Relaxed surfaces of NbMg3Hf4N8 (P-4m2)

Miller indices refer to the conventional cell with roughly a = 4.5 Å, c = 8.9 Å. A slab's termination, or an adsorbate's site, needn't be the most stable one. Unless it was free, the lattice is the bulk crystal's, which may come from another functional.

A (100) slab (16 Hf, 12 Mg, 32 N and 4 Nb atoms), relaxed in r2SCAN with the first 32 atoms held:
64
Lattice="8.8639 0 0 0 8.9972 0 0 0 21.648" pbc="T T F"
N 2.216 4.573 6.217
N 6.648 4.573 6.217
N 0 6.718 6.243
N 4.432 6.718 6.243
N 2.216 8.994 6.229
N 6.648 8.994 6.229
N 0 2.298 6.256
Mg 2.216 2.26 6.255
N 4.432 2.298 6.256
Mg 6.648 2.26 6.255
Nb 0 0.008 6.418
Nb 4.432 0.008 6.418
Hf 0 4.46 6.36
Hf 4.432 4.46 6.36
Hf 2.216 6.783 6.365
Hf 6.648 6.783 6.365
Hf 2.216 0 8.466
Hf 6.648 0 8.466
N 2.216 2.187 8.466
N 6.648 2.187 8.466
Hf 0 2.251 8.466
Hf 4.432 2.251 8.466
N 0 4.448 8.466
N 4.432 4.448 8.466
Mg 2.216 4.499 8.466
Mg 6.648 4.499 8.466
Mg 0 6.691 8.466
Mg 4.432 6.691 8.466
N 2.216 6.81 8.466
N 6.648 6.81 8.466
N 0 8.979 8.466
N 4.432 8.979 8.466
N 2.216 4.552 10.649
N 6.648 4.552 10.649
Nb 0 8.985 10.608
Nb 4.432 8.985 10.608
N 2.216 0.031 10.733
N 6.648 0.031 10.733
N 0 2.298 10.749
Mg 2.216 2.33 10.677
N 4.432 2.298 10.749
Mg 6.648 2.33 10.677
Hf 0 4.554 10.721
Hf 4.432 4.554 10.721
N 0 6.712 10.66
Hf 2.216 6.744 10.728
N 4.432 6.712 10.66
Hf 6.648 6.744 10.728
Hf 0 2.302 12.818
Hf 4.432 2.302 12.818
N 2.216 6.838 12.849
N 6.648 6.838 12.849
Hf 2.216 8.99 12.828
Hf 6.648 8.99 12.828
N 0 0.049 12.929
N 4.432 0.049 12.929
N 0 4.44 12.868
N 4.432 4.44 12.868
Mg 2.216 4.544 12.901
Mg 6.648 4.544 12.901
Mg 0 6.714 12.928
Mg 4.432 6.714 12.928
N 2.216 2.188 12.952
N 6.648 2.188 12.952

A (100) slab with H added as an adsorbate (1 H, 16 Hf, 12 Mg, 32 N and 4 Nb atoms), relaxed in r2SCAN with the first 32 atoms held:
65
Lattice="8.8639 0 0 0 8.9972 0 0 0 21.648" pbc="T T F"
N 2.216 4.573 6.217
N 6.648 4.573 6.217
N 0 6.718 6.243
N 4.432 6.718 6.243
N 2.216 8.994 6.229
N 6.648 8.994 6.229
N 0 2.298 6.256
Mg 2.216 2.26 6.255
N 4.432 2.298 6.256
Mg 6.648 2.26 6.255
Nb 0 0.008 6.418
Nb 4.432 0.008 6.418
Hf 0 4.46 6.36
Hf 4.432 4.46 6.36
Hf 2.216 6.783 6.365
Hf 6.648 6.783 6.365
Hf 2.216 0 8.466
Hf 6.648 0 8.466
N 2.216 2.187 8.466
N 6.648 2.187 8.466
Hf 0 2.251 8.466
Hf 4.432 2.251 8.466
N 0 4.448 8.466
N 4.432 4.448 8.466
Mg 2.216 4.499 8.466
Mg 6.648 4.499 8.466
Mg 0 6.691 8.466
Mg 4.432 6.691 8.466
N 2.216 6.81 8.466
N 6.648 6.81 8.466
N 0 8.979 8.466
N 4.432 8.979 8.466
Nb 0.082 -0.001 10.602
Nb 4.349 -0.001 10.602
N 2.216 4.556 10.646
N 2.216 0.035 10.705
N 6.647 0.01 10.745
N 0.005 2.292 10.748
Mg 2.216 2.302 10.696
N 4.427 2.292 10.748
Mg 6.648 2.326 10.688
Hf 0.024 4.551 10.724
Hf 4.407 4.55 10.724
N 6.648 4.558 10.65
N 4.437 6.723 10.666
Hf 6.648 6.724 10.738
N 8.859 6.722 10.666
Hf 2.216 6.785 10.769
Hf 0.022 2.294 12.822
Hf 4.41 2.294 12.822
N 6.648 6.836 12.848
Hf 6.648 8.99 12.822
N 0 0.042 12.869
N 4.431 0.042 12.869
N 2.216 2.173 12.932
N 0.002 4.431 12.86
N 4.43 4.432 12.86
Mg 2.216 4.544 12.915
Mg 6.648 4.518 12.905
N 2.216 6.817 12.859
N 6.648 2.176 12.952
Mg 4.436 6.701 12.95
Mg 8.86 6.701 12.95
Hf 2.216 8.95 13.165
H 2.214 8.933 15.052

A (100) slab with S added as an adsorbate (16 Hf, 12 Mg, 32 N, 4 Nb and 1 S atoms, net moment 0.8 μB), relaxed in r2SCAN with the first 32 atoms held:
65
Lattice="8.8639 0 0 0 8.9972 0 0 0 21.648" pbc="T T F"
N 0 0.042 6.207
N 4.432 0.042 6.207
N 2.216 2.177 6.231
N 6.648 2.177 6.231
Mg 0 6.68 6.242
Mg 4.432 6.68 6.242
N 0 4.42 6.295
N 4.432 4.42 6.295
Mg 2.216 4.546 6.267
Mg 6.648 4.546 6.267
N 2.216 6.831 6.319
N 6.648 6.831 6.319
Hf 2.216 8.969 6.335
Hf 6.648 8.969 6.335
Hf 0 2.296 6.352
Hf 4.432 2.296 6.352
Nb 0 0 8.466
N 2.216 0.018 8.466
Nb 4.432 0 8.466
N 6.648 0.018 8.466
N 0 2.291 8.466
Mg 2.216 2.307 8.466
N 4.432 2.291 8.466
Mg 6.648 2.307 8.466
Hf 0 4.499 8.466
N 2.216 4.549 8.466
Hf 4.432 4.499 8.466
N 6.648 4.549 8.466
N 0 6.706 8.466
Hf 2.216 6.746 8.466
N 4.432 6.706 8.466
Hf 6.648 6.746 8.466
Hf 2.266 0.033 10.661
Hf 6.598 0.033 10.661
Hf 0 2.219 10.691
N 2.218 2.193 10.657
Hf 4.432 2.226 10.705
N 6.646 2.193 10.657
Mg 2.219 4.471 10.695
Mg 6.644 4.471 10.695
Mg 0 6.681 10.682
Mg 4.432 6.725 10.699
N 2.217 6.796 10.749
N 6.647 6.796 10.749
N 0 8.945 10.717
N 4.432 0.007 10.771
N 4.432 4.45 10.753
N 0 4.452 10.752
Nb 0 0 12.711
Hf 0 4.455 12.826
Hf 4.432 4.474 12.822
Hf 2.226 6.772 12.823
Hf 6.638 6.772 12.823
N 2.167 0 12.874
N 6.696 0 12.874
N 0 2.262 12.88
Mg 2.227 2.261 12.943
N 4.432 2.302 12.859
Mg 6.637 2.261 12.943
N 0 6.724 12.924
N 4.432 6.697 12.901
N 2.21 4.558 12.967
N 6.654 4.558 12.967
Nb 4.432 8.993 13.192
S 4.432 8.979 15.399

A (100) slab with S added as an adsorbate (16 Hf, 12 Mg, 32 N, 4 Nb and 1 S atoms), relaxed in r2SCAN with the first 32 atoms held:
65
Lattice="8.8639 0 0 0 8.9972 0 0 0 21.648" pbc="T T F"
N 0 0.042 6.207
N 4.432 0.042 6.207
N 2.216 2.177 6.231
N 6.648 2.177 6.231
Mg 0 6.68 6.242
Mg 4.432 6.68 6.242
N 0 4.42 6.295
N 4.432 4.42 6.295
Mg 2.216 4.546 6.267
Mg 6.648 4.546 6.267
N 2.216 6.831 6.319
N 6.648 6.831 6.319
Hf 2.216 8.969 6.335
Hf 6.648 8.969 6.335
Hf 0 2.296 6.352
Hf 4.432 2.296 6.352
Nb 0 0 8.466
N 2.216 0.018 8.466
Nb 4.432 0 8.466
N 6.648 0.018 8.466
N 0 2.291 8.466
Mg 2.216 2.307 8.466
N 4.432 2.291 8.466
Mg 6.648 2.307 8.466
Hf 0 4.499 8.466
N 2.216 4.549 8.466
Hf 4.432 4.499 8.466
N 6.648 4.549 8.466
N 0 6.706 8.466
Hf 2.216 6.746 8.466
N 4.432 6.706 8.466
Hf 6.648 6.746 8.466
Hf 6.598 0.03 10.647
N 2.21 2.193 10.649
Hf 0.008 2.23 10.687
Hf 4.408 2.202 10.673
N 6.646 2.186 10.654
N 4.434 4.42 10.734
Mg 2.221 4.508 10.702
Mg 6.649 4.459 10.682
Mg 0.027 6.683 10.699
Mg 4.418 6.69 10.676
N 6.671 6.792 10.725
Hf 2.242 8.984 10.68
N 8.847 8.96 10.708
N 0.009 4.459 10.756
N 2.221 6.806 10.759
N 4.426 8.971 10.816
Nb 8.857 0.006 12.72
N 2.027 0.069 12.785
Hf 4.437 4.449 12.799
Hf 0.011 4.471 12.829
N 4.483 6.609 12.782
Hf 6.61 6.744 12.794
N 4.432 2.244 12.895
Mg 2.211 2.269 12.933
Mg 6.644 2.27 12.916
N 8.854 2.281 12.877
N 0.015 6.761 12.945
N 6.643 8.986 12.902
Nb 4.428 0.001 13.003
N 6.67 4.549 12.951
N 2.222 4.581 12.985
Hf 2.299 6.804 12.981
S 3.596 8.242 15.056

A (100) slab with S added as an adsorbate (16 Hf, 12 Mg, 32 N, 4 Nb and 1 S atoms), relaxed in r2SCAN with the first 32 atoms held:
65
Lattice="8.8639 0 0 0 8.9972 0 0 0 21.648" pbc="T T F"
N 2.216 4.573 6.217
N 6.648 4.573 6.217
N 0 6.718 6.243
N 4.432 6.718 6.243
N 2.216 8.994 6.229
N 6.648 8.994 6.229
N 0 2.298 6.256
Mg 2.216 2.26 6.255
N 4.432 2.298 6.256
Mg 6.648 2.26 6.255
Nb 0 0.008 6.418
Nb 4.432 0.008 6.418
Hf 0 4.46 6.36
Hf 4.432 4.46 6.36
Hf 2.216 6.783 6.365
Hf 6.648 6.783 6.365
Hf 2.216 0 8.466
Hf 6.648 0 8.466
N 2.216 2.187 8.466
N 6.648 2.187 8.466
Hf 0 2.251 8.466
Hf 4.432 2.251 8.466
N 0 4.448 8.466
N 4.432 4.448 8.466
Mg 2.216 4.499 8.466
Mg 6.648 4.499 8.466
Mg 0 6.691 8.466
Mg 4.432 6.691 8.466
N 2.216 6.81 8.466
N 6.648 6.81 8.466
N 0 8.979 8.466
N 4.432 8.979 8.466
Nb 4.514 -0.001 10.608
Nb 8.789 0.031 10.633
N 2.241 0.004 10.718
N 6.652 0.037 10.716
Mg 2.185 2.324 10.717
N 4.406 2.296 10.717
Mg 6.663 2.317 10.686
N 2.209 4.554 10.662
Hf 4.452 4.553 10.724
N 6.647 4.571 10.65
N 0.005 6.7 10.674
Hf 2.191 6.706 10.75
N 4.434 6.728 10.67
N 8.856 2.278 10.758
Hf 8.839 4.472 10.764
Hf 6.671 6.774 10.801
N 0.062 8.991 12.658
Hf 2.231 0.001 12.819
N 6.587 2.211 12.768
Hf 4.484 2.301 12.8
N 4.461 0.048 12.868
N 4.429 4.44 12.851
N 8.854 4.404 12.902
Mg 2.225 4.504 12.93
Mg 6.636 4.526 12.927
Mg 4.44 6.718 12.944
N 2.22 6.838 12.851
N 6.668 6.858 12.892
N 2.193 2.159 12.97
Mg 0.014 6.68 12.962
Hf 8.831 2.279 13.101
Hf 6.73 0.036 13.178
S 7.871 0.994 15.179

A (100) slab (16 Hf, 12 Mg, 32 N and 4 Nb atoms), relaxed in r2SCAN with the first 32 atoms held:
64
Lattice="8.8639 0 0 0 8.9972 0 0 0 21.648" pbc="T T F"
N 0 0.042 6.207
N 4.432 0.042 6.207
N 2.216 2.177 6.231
N 6.648 2.177 6.231
Mg 0 6.68 6.242
Mg 4.432 6.68 6.242
N 0 4.42 6.295
N 4.432 4.42 6.295
Mg 2.216 4.546 6.267
Mg 6.648 4.546 6.267
N 2.216 6.831 6.319
N 6.648 6.831 6.319
Hf 2.216 8.969 6.335
Hf 6.648 8.969 6.335
Hf 0 2.296 6.352
Hf 4.432 2.296 6.352
Nb 0 0 8.466
N 2.216 0.018 8.466
Nb 4.432 0 8.466
N 6.648 0.018 8.466
N 0 2.291 8.466
Mg 2.216 2.307 8.466
N 4.432 2.291 8.466
Mg 6.648 2.307 8.466
Hf 0 4.499 8.466
N 2.216 4.549 8.466
Hf 4.432 4.499 8.466
N 6.648 4.549 8.466
N 0 6.706 8.466
Hf 2.216 6.746 8.466
N 4.432 6.706 8.466
Hf 6.648 6.746 8.466
Hf 2.216 0.044 10.661
Hf 6.648 0.044 10.661
Hf 0 2.216 10.69
N 2.216 2.21 10.654
Hf 4.432 2.216 10.69
N 6.648 2.21 10.654
Mg 2.216 4.464 10.687
Mg 6.648 4.464 10.687
Mg 0 6.685 10.673
Mg 4.432 6.685 10.672
N 2.215 6.79 10.737
N 6.649 6.79 10.737
N 0 8.944 10.689
N 4.432 8.944 10.69
N 0 4.457 10.751
N 4.432 4.458 10.751
Nb 0 0.012 12.713
Nb 4.432 0.01 12.714
Hf 0 4.454 12.818
Hf 4.432 4.456 12.818
Hf 2.216 6.779 12.798
Hf 6.648 6.779 12.798
N 0 2.277 12.892
Mg 2.217 2.26 12.909
N 4.432 2.277 12.892
Mg 6.647 2.26 12.909
N 0 6.728 12.925
N 4.432 6.727 12.926
N 2.216 8.995 12.919
N 6.648 8.995 12.919
N 2.216 4.561 12.966
N 6.648 4.561 12.966
